Relaxed structures: P-3m1 Pr2O2Se(01-11) on I-42d AgAlSe2(110)

4 cells of Pr2O2Se(01-11) on 3 of AgAlSe2(110), with [2-1-10] along [1-10]; the film is strained by +4.9% and +3.3% in the plane and −2.5% along its normal. The learned potential PET-MAD placed the film on the substrate, for up to three pairs of terminations. DFT then relaxed up to 6 Å on each side of the interface, with the rest of the substrate held and the rest of the film rigid, and the same atoms of each slab alone.

The interface (27 Ag, 27 Al, 48 O, 48 Pr and 78 Se atoms), relaxed in r2SCAN+rVV10:
228
Lattice="5.186 6.6733 0 -15.4736 6.6733 0 0 0 50.4" pbc="T T F"
Se 0.319 2.667 7.182
Se -8.268 9.34 7.182
Se -1.382 9.34 7.182
Se -11.172 5.794 7.854
Se -4.285 5.794 7.854
Se 2.602 5.794 7.854
Ag -0.283 0.434 8.292
Al -4.797 3.531 8.331
Al 2.09 3.531 8.331
Ag -8.87 7.108 8.292
Ag -1.983 7.108 8.292
Al -6.497 10.205 8.331
Ag -7.41 3.204 9.593
Ag -0.524 3.204 9.593
Ag -9.111 9.877 9.593
Se -3.205 2.456 9.719
Se -11.792 9.13 9.719
Se -4.906 9.13 9.719
Al -12.052 6.742 9.839
Al -5.165 6.742 9.839
Al 1.721 6.742 9.839
Se -7.397 5.883 10.064
Se -0.511 5.883 10.064
Se -9.098 12.556 10.064
Se -10.882 5.981 11.809
Se -3.995 5.981 11.809
Se 2.892 5.981 11.809
Ag -4.302 3.347 11.967
Ag 2.584 3.347 11.967
Al -8.601 6.665 11.969
Al -1.714 6.665 11.969
Al 5.172 6.665 11.969
Ag -6.003 10.02 11.967
Se 0.114 2.384 12.083
Se -8.473 9.058 12.083
Se -1.586 9.058 12.083
Se -7.608 5.718 13.917
Se -0.722 5.717 13.917
Se -9.309 12.391 13.917
Al -7.737 3.337 14.071
Al -0.85 3.337 14.071
Ag -12.03 6.673 14.071
Ag -5.144 6.673 14.071
Ag 1.743 6.673 14.071
Al -9.437 10.01 14.071
Se -3.126 2.624 14.225
Se -11.713 9.297 14.225
Se -4.826 9.297 14.225
Se 0.318 2.624 16.03
Se -8.269 9.297 16.03
Se -1.383 9.297 16.03
Ag 0 0 16.184
Al -4.293 3.337 16.184
Al 2.593 3.337 16.184
Ag -8.587 6.673 16.184
Ag -1.7 6.673 16.184
Al -5.994 10.01 16.184
Se -11.052 5.718 16.338
Se -4.165 5.718 16.338
Se 2.722 5.717 16.338
Se -3.315 2.381 18.142
Se -11.902 9.054 18.142
Se -5.015 9.054 18.142
Ag -7.737 3.337 18.297
Ag -0.85 3.337 18.297
Al -12.03 6.673 18.297
Al -5.144 6.673 18.297
Al 1.743 6.673 18.297
Ag -9.437 10.01 18.297
Se -7.419 5.961 18.451
Se -0.533 5.961 18.451
Se -9.12 12.634 18.451
Se -3.82 5.712 20.031
Se 2.938 5.937 20.303
Se -10.911 6.081 20.288
Al -8.624 6.756 20.345
Ag -6.138 10.177 20.255
Al -1.676 6.66 20.42
Se -1.438 9.018 20.433
Al -15.409 6.653 20.491
Se 0.087 2.388 20.622
Se -8.516 9.129 20.61
Ag -12.835 9.926 20.555
Ag -4.085 3.102 20.679
Ag -5.211 6.655 21.916
Se -7.624 5.672 22.154
Se -4.843 9.208 22.35
Al -2.621 9.979 22.254
Se -0.79 5.739 22.47
Al -1.001 3.336 22.571
Se -9.359 12.427 22.592
Ag -11.892 6.252 22.735
Ag 1.82 6.518 22.65
Al -9.304 10.013 22.703
Se -11.597 9.184 22.856
Se -3.212 2.552 23.089
Al 2.313 4.049 23.721
Se -1.678 9.32 24.299
Se -4.612 6.026 24.352
Se 0.408 2.83 24.456
Ag -8.145 6.535 24.544
Se -7.971 9.186 24.54
Al -5.578 9.743 24.545
Al -4.793 3.758 24.688
Ag -2.03 6.595 24.686
Se -10.614 5.426 24.838
Ag -13.579 7.177 24.803
Se 2.659 5.895 25.068
O -5.143 9.148 26.145
O -7.618 5.762 26.804
Se -4.767 3.483 27.068
Pr -5.587 6.867 27.11
Pr -3.037 10.207 27.091
Se -12.704 6.969 27.217
Se -10.115 10.236 27.228
Se -2.263 6.98 27.269
Pr 2.184 3.469 27.401
Pr 4.729 6.723 27.408
Pr -6.975 10.557 27.423
O 0.195 2.263 27.544
Pr -9.447 7.123 27.459
Pr -1.594 3.703 27.558
Pr 0.984 6.999 27.648
O -7.243 8.268 28.132
O -2.28 1.554 28.204
O -9.985 4.733 28.162
O 0.3 4.85 28.231
O 2.83 5.584 28.277
O -5.178 6.485 29.432
O -2.573 9.849 29.402
O -12.914 9.734 29.666
O -10.265 13.148 29.663
Pr -10.873 10.887 30.147
Pr -5.657 4.193 30.177
Pr -13.424 7.512 30.219
Pr -3.034 7.5 30.162
Se -2.459 4.345 30.321
Se -10.103 7.615 30.286
Se -7.54 10.997 30.307
Se 0.144 7.723 30.355
Pr -1.803 1.126 30.498
Pr -9.519 4.49 30.466
Pr 0.843 4.51 30.513
Pr -6.907 7.861 30.458
O 0.316 2.198 31.24
O -7.355 5.514 31.178
O -4.764 8.848 31.167
O 2.913 5.535 31.28
O -5.265 3.871 32.524
O -13.002 7.207 32.524
O -2.672 7.207 32.524
O -10.409 10.544 32.524
Pr -3.131 4.859 33.244
Pr -10.868 8.196 33.244
Pr -0.538 8.196 33.244
Pr -8.275 11.533 33.244
Se -2.484 1.704 33.386
Se -10.221 5.041 33.386
Se 0.109 5.041 33.386
Se -7.628 8.377 33.386
Pr 0.754 1.885 33.526
Pr -6.983 5.222 33.526
Pr 3.347 5.222 33.526
Pr -4.39 8.559 33.526
O -4.847 6.21 34.249
O -12.584 9.546 34.249
O -2.254 9.546 34.249
O -9.991 12.883 34.249
O -2.711 4.562 35.577
O -10.448 7.898 35.577
O -0.118 7.898 35.577
O -7.855 11.235 35.577
Pr -3.17 2.214 36.296
Pr -10.907 5.55 36.296
Pr -0.577 5.55 36.296
Pr -8.314 8.887 36.296
Se 0.07 2.395 36.439
Se -7.667 5.731 36.439
Se 2.663 5.731 36.439
Se -5.074 9.068 36.439
Pr -4.429 5.913 36.578
Pr -12.166 9.25 36.578
Pr -1.836 9.25 36.578
Pr -9.573 12.586 36.578
O -4.886 3.564 37.302
O -12.623 6.901 37.302
O -2.293 6.901 37.302
O -10.03 10.237 37.302
O -2.75 1.916 38.63
O -10.487 5.253 38.63
O -0.157 5.253 38.63
O -7.894 8.589 38.63
Pr -0.62 2.93 39.325
Pr -8.356 6.266 39.325
Pr 1.973 6.266 39.325
Pr -5.763 9.603 39.325
Se -5.119 6.427 39.513
Se -12.856 9.764 39.513
Se -2.526 9.764 39.513
Se -10.263 13.101 39.513
Pr -4.493 3.271 39.699
Pr -12.23 6.608 39.699
Pr -1.9 6.608 39.699
Pr -9.637 9.945 39.699
O -2.341 4.272 40.398
O -10.077 7.609 40.398
O 0.252 7.609 40.398
O -7.484 10.945 40.398
O -0.193 2.603 41.617
O -7.93 5.94 41.617
O 2.4 5.94 41.617
O -5.337 9.277 41.617
Pr -0.705 0.321 42.344
Pr -8.442 3.658 42.344
Pr 1.888 3.658 42.344
Pr -5.849 6.995 42.344
Se -5.213 3.828 42.74
Pr -1.917 3.942 42.705
Se -12.95 7.165 42.74
Se -2.62 7.165 42.74
Pr -9.654 7.279 42.705
Pr 0.676 7.279 42.705
Se -10.357 10.501 42.74
Pr -7.061 10.616 42.705
O -2.399 1.642 43.146
O -10.136 4.978 43.146
O 0.194 4.978 43.146
O -7.543 8.315 43.146

The strained slab of P-3m1 Pr2O2Se(01-11) alone (48 O, 48 Pr and 24 Se atoms), relaxed in r2SCAN+rVV10:
120
Lattice="5.186 6.6733 0 -15.4736 6.6733 0 0 0 30.24" pbc="T T F"
O -0.061 2.506 6.952
O -7.798 5.843 6.952
O 2.532 5.842 6.952
O -5.205 9.179 6.952
Se -4.973 3.647 7.339
Se -12.71 6.984 7.339
Se -2.38 6.983 7.339
Se -10.117 10.32 7.34
Pr 2.03 3.557 7.404
Pr -5.707 6.893 7.404
Pr 4.623 6.893 7.404
Pr -3.114 10.23 7.404
Pr -1.777 3.839 7.767
Pr -9.514 7.176 7.768
Pr 0.816 7.176 7.768
Pr -6.921 10.512 7.768
O -2.282 1.556 8.471
O -10.018 4.892 8.471
O 0.311 4.892 8.471
O -7.426 8.229 8.471
O -5.241 6.532 9.68
O -12.978 9.868 9.68
O -2.648 9.868 9.68
O -10.385 13.205 9.68
Pr -5.693 4.205 10.347
Pr -13.43 7.542 10.347
Pr -3.1 7.542 10.347
Pr -10.837 10.879 10.347
Se -2.469 4.376 10.569
Se -10.206 7.713 10.569
Se 0.124 7.713 10.569
Se -7.613 11.05 10.569
Pr -1.822 1.201 10.734
Pr -9.559 4.537 10.734
Pr 0.771 4.537 10.734
Pr -6.966 7.874 10.734
O 0.314 2.217 11.396
O -7.423 5.554 11.396
O 2.907 5.554 11.396
O -4.83 8.891 11.396
O -5.315 3.912 12.736
O -13.052 7.249 12.736
O -2.722 7.249 12.736
O -10.459 10.586 12.736
Pr -3.181 4.901 13.455
Pr -10.918 8.238 13.455
Pr -0.588 8.238 13.455
Pr -8.325 11.574 13.455
Se -2.534 1.746 13.598
Se -10.271 5.082 13.598
Se 0.059 5.082 13.598
Se -7.678 8.419 13.598
Pr 0.704 1.927 13.737
Pr -7.033 5.264 13.737
Pr 3.297 5.264 13.737
Pr -4.44 8.6 13.737
O -4.897 6.252 14.461
O -12.634 9.588 14.461
O -2.304 9.588 14.461
O -10.041 12.925 14.461
O -2.761 4.603 15.788
O -10.498 7.94 15.788
O -0.168 7.94 15.788
O -7.905 11.277 15.788
Pr -3.22 2.255 16.508
Pr -10.957 5.592 16.508
Pr -0.627 5.592 16.508
Pr -8.364 8.929 16.508
Se 0.02 2.437 16.65
Se -7.717 5.773 16.65
Se 2.613 5.773 16.65
Se -5.124 9.11 16.65
Pr -4.479 5.955 16.79
Pr -12.216 9.291 16.79
Pr -1.886 9.291 16.79
Pr -9.623 12.628 16.79
O -4.936 3.606 17.513
O -12.673 6.942 17.513
O -2.343 6.942 17.513
O -10.08 10.279 17.513
O -2.8 1.957 18.841
O -10.537 5.294 18.841
O -0.207 5.294 18.841
O -7.944 8.631 18.841
Pr -0.67 2.971 19.536
Pr -8.406 6.308 19.536
Pr 1.923 6.308 19.536
Pr -5.813 9.645 19.536
Se -5.169 6.469 19.724
Se -12.906 9.806 19.724
Se -2.576 9.806 19.724
Se -10.313 13.142 19.724
Pr -4.543 3.313 19.91
Pr -12.28 6.65 19.91
Pr -1.95 6.65 19.91
Pr -9.687 9.986 19.91
O -2.391 4.314 20.609
O -10.127 7.65 20.609
O 0.202 7.65 20.609
O -7.534 10.987 20.609
O -0.243 2.645 21.828
O -7.98 5.982 21.828
O 2.35 5.982 21.828
O -5.387 9.318 21.828
Pr -0.755 0.363 22.555
Pr -8.492 3.7 22.555
Pr 1.838 3.7 22.555
Pr -5.899 7.036 22.555
Pr -1.967 3.984 22.917
Pr -9.704 7.321 22.917
Pr 0.626 7.321 22.917
Pr -7.111 10.657 22.917
Se -5.263 3.87 22.952
Se -13 7.206 22.952
Se -2.67 7.206 22.952
Se -10.407 10.543 22.952
O -2.449 1.683 23.358
O -10.186 5.02 23.358
O 0.144 5.02 23.358
O -7.593 8.357 23.358
